Relaxed structures from a DFT study of these cases:
- interstitial H in VSi2 (P6222)
- a neutral Si vacancy in VSi2 (P6222)
- H trapped at a vacancy of Si in VSi2 (P6222)
- a neutral V vacancy in VSi2 (P6222)
- H trapped at a vacancy of V in VSi2 (P6222)
- H migration by the interstitial mechanism in VSi2 (P6222)

They can include metastable forms, forms that only their symmetry keeps from distorting, and reference structures, such as a clean host or a free molecule. Many lattices were held, and may come from another functional. Learned potentials proposed many of the starting structures, and made any amorphous part.

A perfect crystal (VSi2), loosely relaxed in r2SCAN+rVV10 with the lattice free:
{"group": "P6_222", "cell": {"a": 4.526, "c": 6.32}, "sites": [["Si", "6j", 0.1626, 0.3252, 0.5], ["V", "3d", 0, 0.5, "1/6"]]}

A supercell (1 H, 108 Si and 54 V atoms), relaxed in r2SCAN:
163
Lattice="0 0 12.6569 13.5951 0 0 -6.7976 11.7737 0" pbc="T T T"
H 0.002 2.794 -0.001
V 12.449 1.962 1.042
Si 1.114 0.615 1.066
Si 5.64 0.638 1.055
Si 10.164 0.636 1.052
V 3.4 1.967 1.059
V 7.931 1.963 1.054
Si 1.283 3.343 1.12
Si 5.699 3.286 1.057
Si 10.217 3.29 1.055
Si -1.177 4.583 1.07
Si 3.418 4.588 1.053
Si 7.9 4.564 1.057
V -3.401 5.891 1.059
V 1.136 5.882 1.053
V 5.67 5.891 1.055
Si -1.105 7.215 1.056
Si 3.429 7.217 1.054
Si 7.958 7.213 1.056
Si -3.427 8.488 1.057
Si 1.106 8.488 1.056
Si 5.638 8.488 1.055
V -5.664 9.812 1.055
V -1.132 9.811 1.055
V 3.399 9.812 1.054
Si -3.366 11.134 1.058
Si 1.161 11.135 1.055
Si 5.691 11.131 1.056
V 11.33 0 3.162
Si 0.001 1.279 3.161
Si 4.539 1.271 3.167
Si 9.065 1.276 3.163
Si 2.285 2.626 3.199
Si 6.8 2.649 3.166
Si 11.33 2.652 3.163
V 0.004 3.924 3.161
V 4.536 3.924 3.171
V 9.064 3.926 3.165
Si -2.269 5.205 3.17
Si 2.272 5.198 3.167
Si 6.798 5.201 3.166
Si 0.001 6.572 3.164
Si 4.534 6.576 3.166
Si 9.062 6.577 3.166
V -2.265 7.85 3.167
V 2.266 7.847 3.164
V 6.798 7.851 3.166
Si -4.531 9.126 3.166
Si 0.001 9.123 3.165
Si 4.532 9.126 3.164
Si -2.264 10.495 3.167
Si 2.266 10.497 3.164
Si 6.799 10.5 3.166
V -4.528 11.771 3.171
V 0.001 11.773 3.165
Si 3.429 0.637 5.279
Si 7.959 0.638 5.273
Si 12.49 0.638 5.271
V 1.132 1.961 5.279
V 5.667 1.962 5.276
V 10.197 1.963 5.272
Si -1.16 3.288 5.272
Si 3.377 3.29 5.285
Si 7.904 3.287 5.274
Si 1.16 4.562 5.274
Si 5.695 4.564 5.275
Si 10.224 4.564 5.272
V -1.132 5.887 5.274
V 3.4 5.887 5.276
V 7.931 5.888 5.274
Si -3.426 7.213 5.275
Si 1.106 7.211 5.274
Si 5.638 7.212 5.275
Si -1.105 8.487 5.275
Si 3.426 8.488 5.273
Si 7.958 8.489 5.275
V -3.398 9.812 5.276
V 1.134 9.811 5.273
V 5.664 9.812 5.273
Si -5.693 11.137 5.277
Si -1.158 11.135 5.275
Si 3.372 11.135 5.272
Si 1.105 0.638 7.387
Si 5.635 0.638 7.384
Si 10.165 0.637 7.379
V -1.132 1.961 7.378
V 3.398 1.963 7.386
V 7.928 1.962 7.382
Si 1.16 3.288 7.385
Si 5.692 3.287 7.384
Si 10.219 3.291 7.373
Si -1.161 4.562 7.384
Si 3.371 4.564 7.386
Si 7.899 4.563 7.382
V -3.4 5.887 7.382
V 1.132 5.887 7.383
V 5.664 5.888 7.383
Si -1.105 7.211 7.384
Si 3.427 7.213 7.383
Si 7.958 7.212 7.383
Si -3.427 8.487 7.385
Si 1.104 8.487 7.383
Si 5.636 8.489 7.383
V -5.664 9.812 7.384
V -1.134 9.811 7.384
V 3.398 9.812 7.381
Si -3.372 11.136 7.386
Si 1.159 11.135 7.382
Si 5.694 11.137 7.381
V 2.265 0 9.496
Si -0.001 1.279 9.496
Si 4.531 1.276 9.494
Si 9.056 1.27 9.491
Si 6.795 2.649 9.492
Si 11.309 2.627 9.459
Si 2.265 2.652 9.494
V -0.005 3.924 9.497
V 4.531 3.926 9.493
V 9.059 3.923 9.487
Si -2.272 5.198 9.49
Si 2.269 5.205 9.488
Si 6.797 5.201 9.491
Si -0.002 6.572 9.493
Si 4.533 6.577 9.492
Si 9.061 6.576 9.491
V -2.267 7.847 9.494
V 2.265 7.85 9.492
V 6.797 7.851 9.492
Si -4.532 9.126 9.493
Si -0.001 9.123 9.492
Si 4.531 9.126 9.491
Si -2.266 10.498 9.493
Si 2.263 10.495 9.49
Si 6.796 10.5 9.491
V -0.001 11.772 9.493
V 4.528 11.771 9.487
Si -1.282 3.343 11.538
Si 3.431 0.637 11.606
Si 7.954 0.638 11.602
Si 12.48 0.615 11.592
V 1.147 1.962 11.614
V 5.664 1.963 11.604
V 10.194 1.967 11.598
Si 3.379 3.29 11.602
Si 7.896 3.285 11.601
Si 1.177 4.584 11.587
Si 5.694 4.565 11.601
Si 10.177 4.589 11.605
V -1.136 5.882 11.604
V 3.401 5.891 11.598
V 7.925 5.891 11.602
Si -3.429 7.217 11.604
Si 1.106 7.215 11.602
Si 5.637 7.212 11.601
Si -1.107 8.488 11.602
Si 3.426 8.489 11.601
Si 7.957 8.489 11.602
V -3.399 9.812 11.603
V 1.132 9.811 11.602
V 5.664 9.812 11.602
Si -5.69 11.131 11.601
Si -1.16 11.135 11.603
Si 3.367 11.134 11.599

A supercell (1 H, 108 Si and 54 V atoms), relaxed in r2SCAN:
163
Lattice="0 0 12.6569 13.5951 0 0 -6.7976 11.7737 0" pbc="T T T"
Si 1.098 0.639 1.047
Si -3.369 11.136 1.048
Si 5.636 0.64 1.057
Si 10.167 0.639 1.057
V 3.397 1.962 1.055
V 7.931 1.963 1.056
V 12.459 1.964 1.054
Si 1.158 3.288 1.052
Si 5.691 3.288 1.054
Si 10.223 3.288 1.056
Si -1.163 4.564 1.054
Si 3.369 4.563 1.055
Si 7.902 4.564 1.057
V -3.399 5.888 1.055
V 1.132 5.887 1.054
V 5.664 5.887 1.055
Si -1.105 7.212 1.055
Si 3.426 7.211 1.055
Si 7.958 7.212 1.055
Si -3.428 8.487 1.054
Si 1.105 8.486 1.056
Si 5.635 8.487 1.054
V -1.132 9.812 1.056
V 3.398 9.812 1.056
V 7.929 9.811 1.051
Si 1.16 11.136 1.058
Si 5.689 11.137 1.052
V -4.547 11.767 3.14
V 6.796 0.001 3.166
V 11.327 0 3.164
Si -0.004 1.274 3.161
Si 4.527 1.275 3.166
Si 9.063 1.277 3.166
Si 2.258 2.65 3.155
Si 6.798 2.651 3.157
Si 11.328 2.65 3.164
V -0.002 3.926 3.162
V 4.531 3.924 3.164
V 9.062 3.925 3.167
Si -2.266 5.202 3.164
Si 2.264 5.202 3.163
Si 6.797 5.202 3.165
Si -0.001 6.574 3.164
Si 4.53 6.574 3.164
Si 9.063 6.574 3.164
V -2.267 7.849 3.164
V 2.265 7.849 3.165
V 6.796 7.849 3.164
Si -4.534 9.123 3.163
Si 0 9.125 3.164
Si 4.529 9.123 3.164
Si -2.271 10.495 3.159
Si 2.265 10.498 3.165
Si 6.789 10.494 3.156
Si 3.323 0.601 5.219
Si 7.963 0.637 5.275
Si 12.483 0.642 5.273
V 1.131 1.964 5.271
V 5.669 1.968 5.279
V 10.196 1.963 5.275
Si -1.161 3.287 5.273
Si 3.352 3.316 5.261
Si 7.908 3.289 5.276
Si 1.151 4.569 5.273
Si 5.691 4.568 5.273
Si 10.225 4.564 5.274
V -1.134 5.889 5.274
V 3.396 5.89 5.274
V 7.931 5.887 5.274
Si -3.426 7.212 5.273
Si 1.104 7.213 5.274
Si 5.636 7.212 5.274
Si -1.105 8.486 5.274
Si 3.424 8.489 5.274
Si 7.958 8.486 5.273
V -3.401 9.818 5.275
V 1.133 9.811 5.274
V 5.661 9.812 5.273
Si -5.72 11.124 5.269
Si -1.15 11.119 5.26
Si 3.372 11.135 5.275
H 4.533 1.193 6.331
Si 1.1 0.637 7.383
Si 5.741 0.599 7.439
Si 10.175 0.642 7.386
V -1.133 1.963 7.383
V 3.393 1.968 7.38
V 7.933 1.964 7.387
Si 1.156 3.289 7.383
Si 5.713 3.317 7.398
Si 10.225 3.288 7.385
Si -1.163 4.564 7.384
Si 3.371 4.568 7.386
Si 7.911 4.569 7.385
V -3.398 5.889 7.383
V 1.133 5.888 7.384
V 5.668 5.89 7.384
Si -1.105 7.212 7.385
Si 3.429 7.213 7.384
Si 7.96 7.213 7.384
Si -3.427 8.485 7.384
Si 1.105 8.485 7.385
Si 5.638 8.488 7.383
V -5.665 9.811 7.384
V -1.131 9.818 7.382
V 3.402 9.812 7.385
Si -3.381 11.119 7.398
Si 1.189 11.125 7.389
Si 5.692 11.136 7.383
V 2.267 0.001 9.492
V 11.331 0 9.494
Si 0.001 1.277 9.492
Si 4.537 1.275 9.491
Si 9.068 1.274 9.497
Si 2.265 2.652 9.501
Si 6.805 2.65 9.503
Si 11.33 2.651 9.494
V 0.001 3.925 9.492
V 4.533 3.924 9.495
V 9.065 3.926 9.496
Si -2.265 5.202 9.493
Si 2.267 5.202 9.493
Si 6.799 5.202 9.495
Si 0.001 6.575 9.494
Si 4.533 6.574 9.494
Si 9.065 6.574 9.494
V -2.265 7.849 9.495
V 2.267 7.849 9.494
V 6.798 7.849 9.493
Si -4.531 9.125 9.493
Si 0.003 9.124 9.495
Si 4.535 9.123 9.494
Si -2.26 10.495 9.499
Si 2.274 10.494 9.502
Si 6.798 10.498 9.493
V 0.015 11.767 9.519
Si 3.426 0.64 11.601
Si 7.965 0.639 11.611
Si 12.491 0.639 11.601
V 1.133 1.963 11.601
V 5.666 1.962 11.603
V 10.2 1.964 11.604
Si -1.159 3.288 11.602
Si 3.373 3.288 11.605
Si 7.906 3.288 11.607
Si 1.161 4.564 11.601
Si 5.693 4.564 11.603
Si 10.226 4.564 11.604
V -1.132 5.888 11.603
V 3.399 5.887 11.602
V 7.931 5.887 11.604
Si -3.425 7.212 11.603
Si 1.106 7.212 11.603
Si 5.638 7.211 11.603
Si -1.105 8.487 11.604
Si 3.428 8.487 11.604
Si 7.958 8.487 11.602
V -3.399 9.812 11.602
V 1.135 9.811 11.607
V 5.666 9.812 11.602
Si -5.691 11.136 11.6
Si -1.161 11.136 11.61
Si 3.375 11.136 11.606

A supercell (107 Si and 54 V atoms), relaxed in r2SCAN:
161
Lattice="0 0 12.6569 13.5951 0 0 -6.7976 11.7737 0" pbc="T T T"
V 12.411 1.995 1.047
Si -1.145 4.557 1.049
Si 3.349 4.554 1.048
Si 7.965 7.213 1.048
Si 5.618 0.624 1.061
Si 10.176 0.635 1.051
V 3.461 1.998 1.054
V 7.93 1.962 1.054
Si 1.143 3.126 1.054
Si 5.706 3.294 1.055
Si 10.229 3.292 1.06
Si 7.908 4.566 1.055
V -3.395 5.889 1.054
V 1.131 5.881 1.056
V 5.664 5.887 1.055
Si -1.105 7.211 1.054
Si 3.427 7.212 1.055
Si -3.423 8.505 1.059
Si 1.102 8.486 1.054
Si 5.638 8.497 1.058
V -1.139 9.813 1.053
V 3.412 9.819 1.054
V 7.934 9.752 1.063
Si 1.161 11.136 1.054
Si -3.52 11.201 1.053
Si 5.803 11.2 1.055
Si 0.065 1.245 3.05
Si 2.255 2.593 3.143
Si -2.28 10.505 3.14
Si 6.825 10.517 3.137
Si 4.53 1.268 3.169
Si 9.065 1.275 3.162
Si 6.8 2.642 3.166
Si 11.339 2.637 3.171
V 0.002 3.921 3.16
V 4.531 3.916 3.153
V 9.062 3.925 3.166
Si -2.263 5.195 3.161
Si 2.262 5.181 3.157
Si 6.798 5.199 3.162
Si 0.002 6.571 3.163
Si 4.529 6.572 3.16
Si 9.064 6.567 3.164
V -2.264 7.842 3.165
V 2.265 7.845 3.163
V 6.798 7.848 3.163
Si -4.528 9.114 3.172
Si -0.005 9.126 3.162
Si 4.539 9.129 3.159
Si 2.267 10.497 3.164
V -4.526 11.747 3.22
V 0.004 11.769 3.166
V 4.527 11.77 3.153
Si 12.512 0.653 5.229
Si 3.424 0.643 5.282
Si 7.959 0.637 5.274
V 1.13 1.962 5.277
V 5.666 1.962 5.274
V 10.197 1.961 5.274
Si -1.156 3.284 5.269
Si 3.361 3.284 5.262
Si 7.902 3.285 5.274
Si 1.158 4.562 5.27
Si 5.687 4.56 5.271
Si 10.225 4.561 5.272
V -1.134 5.888 5.273
V 3.396 5.886 5.269
V 7.929 5.886 5.275
Si -3.428 7.21 5.273
Si 1.106 7.212 5.272
Si 5.635 7.21 5.273
Si -1.106 8.488 5.274
Si 3.427 8.49 5.269
Si 7.953 8.487 5.276
V -3.402 9.817 5.272
V 1.132 9.812 5.273
V 5.665 9.812 5.265
Si -5.698 11.131 5.283
Si -1.163 11.131 5.269
Si 3.381 11.136 5.274
Si 1.105 0.638 7.383
Si 5.636 0.638 7.384
Si 10.173 0.637 7.384
V -1.134 1.962 7.376
V 3.399 1.963 7.383
V 7.93 1.962 7.384
Si 1.16 3.288 7.38
Si 5.691 3.286 7.383
Si 10.224 3.286 7.382
Si -1.161 4.562 7.38
Si 3.37 4.563 7.381
Si 7.9 4.562 7.383
V -3.398 5.887 7.383
V 1.133 5.888 7.38
V 5.664 5.887 7.382
Si -1.105 7.211 7.383
Si 3.427 7.213 7.381
Si 7.958 7.211 7.384
Si -3.428 8.488 7.386
Si 1.104 8.487 7.383
Si 5.637 8.492 7.383
V -1.132 9.811 7.385
V 3.4 9.812 7.383
V 7.929 9.811 7.39
Si -3.371 11.134 7.386
Si 1.162 11.136 7.385
Si 5.697 11.138 7.383
V 11.33 0.001 9.501
Si -0.007 1.273 9.482
Si 4.524 1.268 9.503
Si 9.061 1.275 9.493
Si 2.27 2.646 9.482
Si 6.793 2.647 9.495
Si 11.327 2.645 9.49
V 0.003 3.92 9.494
V 4.532 3.927 9.492
V 9.062 3.924 9.492
Si -2.268 5.199 9.493
Si 2.26 5.202 9.497
Si 6.796 5.201 9.492
Si 0 6.574 9.493
Si 4.531 6.576 9.492
Si 9.063 6.576 9.494
V -2.265 7.848 9.493
V 2.266 7.849 9.493
V 6.797 7.851 9.493
Si -4.532 9.13 9.498
Si 0.001 9.125 9.494
Si 4.537 9.134 9.492
Si -2.267 10.497 9.496
Si 2.268 10.498 9.497
Si 6.822 10.511 9.537
V -4.533 11.772 9.49
V -0.002 11.772 9.497
V 1.114 1.981 11.544
Si 7.955 0.637 11.606
Si 3.371 0.657 11.621
Si 12.521 0.653 11.629
V 5.656 1.967 11.613
V 10.195 1.964 11.602
Si -1.167 3.294 11.594
Si 3.363 3.289 11.597
Si 7.901 3.288 11.604
Si 1.159 4.548 11.625
Si 5.687 4.569 11.6
Si 10.218 4.567 11.602
V -1.138 5.892 11.601
V 3.397 5.893 11.6
V 7.93 5.886 11.6
Si -3.429 7.216 11.605
Si 1.104 7.207 11.604
Si 5.637 7.213 11.604
Si -1.107 8.491 11.603
Si 3.426 8.489 11.602
Si 7.952 8.504 11.595
V -3.401 9.815 11.606
V 1.129 9.813 11.603
V 5.658 9.81 11.613
Si -1.179 11.142 11.608
Si 3.379 11.139 11.607
Si -5.686 11.209 11.718

A supercell (1 H, 107 Si and 54 V atoms), relaxed in r2SCAN:
162
Lattice="0 0 12.6569 13.5951 0 0 -6.7976 11.7737 0" pbc="T T T"
H 0.564 1.447 0.628
V 12.449 1.982 1.038
Si -1.147 4.562 1.049
Si 3.378 4.571 1.05
Si 7.967 7.212 1.05
Si 5.621 0.624 1.062
Si 10.175 0.637 1.052
V 3.47 2.005 1.054
V 7.933 1.962 1.054
Si 1.191 3.236 1.058
Si 5.712 3.294 1.056
Si 10.229 3.294 1.055
Si 7.911 4.567 1.055
V -3.392 5.887 1.054
V 1.138 5.888 1.055
V 5.668 5.889 1.056
Si -1.104 7.213 1.055
Si 3.428 7.216 1.055
Si -3.423 8.504 1.06
Si 1.105 8.489 1.055
Si 5.64 8.491 1.059
V -1.139 9.813 1.053
V 3.413 9.819 1.055
V 7.932 9.752 1.061
Si 1.162 11.136 1.054
Si -3.52 11.203 1.056
Si 5.761 11.168 1.059
Si 0.055 1.238 3.083
Si 2.245 2.578 3.142
Si -2.279 10.506 3.141
Si 6.826 10.521 3.134
Si 4.531 1.268 3.17
Si 9.067 1.274 3.163
Si 6.803 2.641 3.167
Si 11.344 2.634 3.165
V 0.006 3.914 3.152
V 4.533 3.914 3.155
V 9.066 3.922 3.164
Si -2.26 5.192 3.161
Si 2.264 5.178 3.16
Si 6.8 5.197 3.163
Si 0.003 6.57 3.163
Si 4.531 6.572 3.162
Si 9.065 6.565 3.164
V -2.263 7.843 3.165
V 2.265 7.845 3.164
V 6.799 7.846 3.164
Si -4.53 9.113 3.171
Si -0.004 9.125 3.163
Si 4.54 9.128 3.161
Si 2.267 10.495 3.165
V -4.527 11.749 3.223
V 0.005 11.769 3.167
V 4.527 11.767 3.157
Si 12.507 0.65 5.24
Si 3.426 0.644 5.285
Si 7.959 0.638 5.275
V 1.13 1.963 5.285
V 5.666 1.962 5.274
V 10.199 1.961 5.272
Si -1.155 3.284 5.268
Si 3.36 3.283 5.262
Si 7.904 3.285 5.274
Si 1.157 4.56 5.271
Si 5.688 4.56 5.272
Si 10.226 4.561 5.272
V -1.134 5.888 5.273
V 3.396 5.885 5.269
V 7.93 5.886 5.275
Si -3.428 7.21 5.273
Si 1.106 7.21 5.272
Si 5.636 7.209 5.274
Si -1.106 8.488 5.274
Si 3.427 8.488 5.27
Si 7.953 8.488 5.277
V -3.402 9.817 5.271
V 1.132 9.812 5.274
V 5.665 9.813 5.266
Si -5.697 11.132 5.286
Si -1.163 11.131 5.269
Si 3.379 11.135 5.274
Si 1.103 0.637 7.388
Si 5.635 0.638 7.385
Si 10.17 0.637 7.382
V -1.134 1.962 7.378
V 3.398 1.963 7.385
V 7.929 1.962 7.384
Si 1.16 3.288 7.384
Si 5.69 3.286 7.384
Si 10.223 3.286 7.381
Si -1.162 4.561 7.38
Si 3.37 4.561 7.381
Si 7.9 4.562 7.383
V -3.399 5.887 7.382
V 1.132 5.887 7.381
V 5.664 5.887 7.382
Si -1.106 7.212 7.383
Si 3.426 7.212 7.381
Si 7.957 7.211 7.384
Si -3.429 8.488 7.386
Si 1.103 8.487 7.383
Si 5.637 8.491 7.382
V -1.134 9.812 7.385
V 3.399 9.812 7.382
V 7.929 9.811 7.392
Si -3.372 11.136 7.388
Si 1.16 11.136 7.384
Si 5.696 11.137 7.384
V 2.264 0.001 9.495
V 11.326 0.001 9.495
Si -0.004 1.277 9.494
Si 4.523 1.269 9.505
Si 9.059 1.274 9.492
Si 2.265 2.647 9.49
Si 6.792 2.647 9.495
Si 11.324 2.645 9.488
V 0 3.923 9.493
V 4.529 3.925 9.495
V 9.061 3.924 9.491
Si -2.268 5.2 9.492
Si 2.261 5.2 9.494
Si 6.796 5.2 9.492
Si -0.001 6.574 9.492
Si 4.53 6.576 9.491
Si 9.063 6.575 9.494
V -2.266 7.848 9.493
V 2.265 7.85 9.492
V 6.797 7.851 9.492
Si -4.532 9.13 9.498
Si -0.001 9.126 9.494
Si 4.536 9.132 9.492
Si -2.269 10.498 9.496
Si 2.266 10.497 9.493
Si 6.818 10.511 9.534
V -0.003 11.772 9.496
Si 7.952 0.638 11.605
Si 12.486 0.637 11.608
Si 3.377 0.657 11.625
V 1.096 1.974 11.598
V 5.654 1.968 11.614
V 10.192 1.965 11.601
Si -1.172 3.295 11.588
Si 3.366 3.291 11.599
Si 7.901 3.288 11.603
Si 1.15 4.558 11.613
Si 5.689 4.569 11.6
Si 10.217 4.568 11.601
V -1.138 5.892 11.602
V 3.394 5.892 11.599
V 7.93 5.885 11.6
Si -3.428 7.215 11.605
Si 1.104 7.212 11.602
Si 5.638 7.212 11.602
Si -1.107 8.492 11.602
Si 3.428 8.49 11.6
Si 7.954 8.499 11.595
V -3.4 9.815 11.607
V 1.129 9.814 11.602
V 5.66 9.81 11.614
Si -1.178 11.142 11.609
Si 3.37 11.139 11.605
Si -5.676 11.196 11.703

A supercell (1 H, 107 Si and 54 V atoms), relaxed in r2SCAN:
162
Lattice="0 0 12.6569 13.5951 0 0 -6.7976 11.7737 0" pbc="T T T"
V 12.449 1.971 1.049
Si 1.166 3.205 1.041
Si 3.363 4.563 1.049
Si 7.967 7.213 1.049
Si 5.74 11.153 1.043
Si 5.615 0.623 1.062
Si 10.17 0.635 1.053
V 3.459 2.002 1.051
V 7.93 1.962 1.055
Si 5.706 3.294 1.056
Si 10.218 3.292 1.059
Si -1.151 4.561 1.054
Si 7.907 4.568 1.055
V -3.394 5.886 1.054
V 1.132 5.88 1.056
V 5.666 5.888 1.055
Si -1.106 7.212 1.055
Si 3.426 7.212 1.054
Si -3.424 8.505 1.06
Si 1.102 8.487 1.055
Si 5.638 8.487 1.056
V -1.14 9.812 1.052
V 3.405 9.815 1.054
V 7.929 9.753 1.058
Si 1.158 11.136 1.054
Si -3.531 11.206 1.054
H 0.267 1.044 1.365
Si 0.045 1.247 3.11
Si 2.248 2.59 3.14
Si -2.28 10.507 3.139
Si 6.826 10.535 3.13
V 11.327 0 3.157
Si 4.528 1.269 3.171
Si 9.067 1.274 3.163
Si 6.8 2.642 3.167
Si 11.342 2.64 3.166
V 0.003 3.925 3.16
V 4.531 3.916 3.154
V 9.064 3.923 3.166
Si -2.263 5.196 3.161
Si 2.264 5.181 3.16
Si 6.799 5.199 3.162
Si 0.001 6.571 3.164
Si 4.529 6.574 3.16
Si 9.065 6.568 3.163
V -2.264 7.846 3.166
V 2.265 7.847 3.162
V 6.798 7.849 3.163
Si -4.531 9.117 3.171
Si -0.005 9.126 3.162
Si 4.54 9.132 3.158
Si 2.266 10.496 3.163
V -4.52 11.746 3.236
V 0.004 11.77 3.166
Si 3.429 0.643 5.287
Si 7.959 0.638 5.275
Si 12.499 0.648 5.257
V 1.132 1.962 5.287
V 5.668 1.962 5.274
V 10.199 1.961 5.273
Si -1.156 3.285 5.271
Si 3.36 3.283 5.261
Si 7.903 3.286 5.274
Si 1.159 4.56 5.27
Si 5.688 4.56 5.271
Si 10.226 4.562 5.273
V -1.133 5.887 5.273
V 3.398 5.886 5.269
V 7.93 5.886 5.274
Si -3.428 7.21 5.273
Si 1.107 7.211 5.271
Si 5.637 7.21 5.272
Si -1.105 8.488 5.273
Si 3.429 8.49 5.268
Si 7.953 8.488 5.276
V -3.401 9.818 5.272
V 1.133 9.812 5.273
V 5.665 9.816 5.262
Si -5.697 11.13 5.289
Si -1.162 11.131 5.269
Si 3.378 11.136 5.274
Si 1.106 0.637 7.386
Si 5.637 0.638 7.385
Si 10.171 0.638 7.384
V -1.133 1.963 7.382
V 3.4 1.964 7.385
V 7.931 1.962 7.384
Si 1.161 3.29 7.383
Si 5.693 3.287 7.383
Si 10.225 3.286 7.383
Si -1.159 4.563 7.382
Si 3.372 4.563 7.379
Si 7.902 4.562 7.383
V -3.397 5.888 7.383
V 1.134 5.889 7.38
V 5.665 5.888 7.381
Si -1.105 7.212 7.383
Si 3.427 7.213 7.38
Si 7.959 7.211 7.384
Si -3.426 8.488 7.386
Si 1.105 8.487 7.382
Si 5.639 8.492 7.38
V -5.665 9.811 7.391
V -1.132 9.812 7.385
V 3.4 9.812 7.382
Si -3.37 11.134 7.388
Si 1.162 11.136 7.384
Si 5.698 11.134 7.389
V 2.266 0.001 9.491
V 11.33 0 9.5
Si -0.003 1.276 9.485
Si 4.526 1.268 9.505
Si 9.062 1.274 9.495
Si 2.271 2.648 9.486
Si 6.794 2.646 9.495
Si 11.326 2.647 9.493
V 0.003 3.92 9.495
V 4.533 3.927 9.492
V 9.063 3.924 9.493
Si -2.267 5.2 9.493
Si 2.264 5.203 9.492
Si 6.797 5.201 9.492
Si 0 6.574 9.493
Si 4.533 6.577 9.49
Si 9.064 6.575 9.494
V -2.265 7.848 9.493
V 2.266 7.849 9.492
V 6.798 7.851 9.492
Si -4.529 9.129 9.498
Si 0.001 9.125 9.494
Si 4.537 9.132 9.49
Si -2.266 10.498 9.496
Si 2.268 10.498 9.495
Si 6.823 10.509 9.536
V -0.001 11.771 9.497
Si 7.952 0.639 11.605
Si 12.51 0.647 11.613
Si 3.373 0.658 11.623
V 1.112 1.982 11.555
V 5.655 1.968 11.614
V 10.194 1.965 11.606
Si -1.164 3.29 11.599
Si 3.365 3.294 11.596
Si 7.902 3.288 11.604
Si 1.157 4.563 11.61
Si 5.689 4.569 11.6
Si 10.222 4.566 11.602
V -1.137 5.89 11.602
V 3.398 5.894 11.598
V 7.931 5.885 11.599
Si -3.428 7.215 11.605
Si 1.105 7.21 11.603
Si 5.638 7.211 11.601
Si -1.107 8.49 11.603
Si 3.428 8.488 11.6
Si 7.955 8.501 11.594
V -3.399 9.815 11.606
V 1.129 9.814 11.603
V 5.659 9.808 11.609
Si -1.179 11.143 11.609
Si 3.374 11.139 11.607
Si -5.679 11.204 11.71
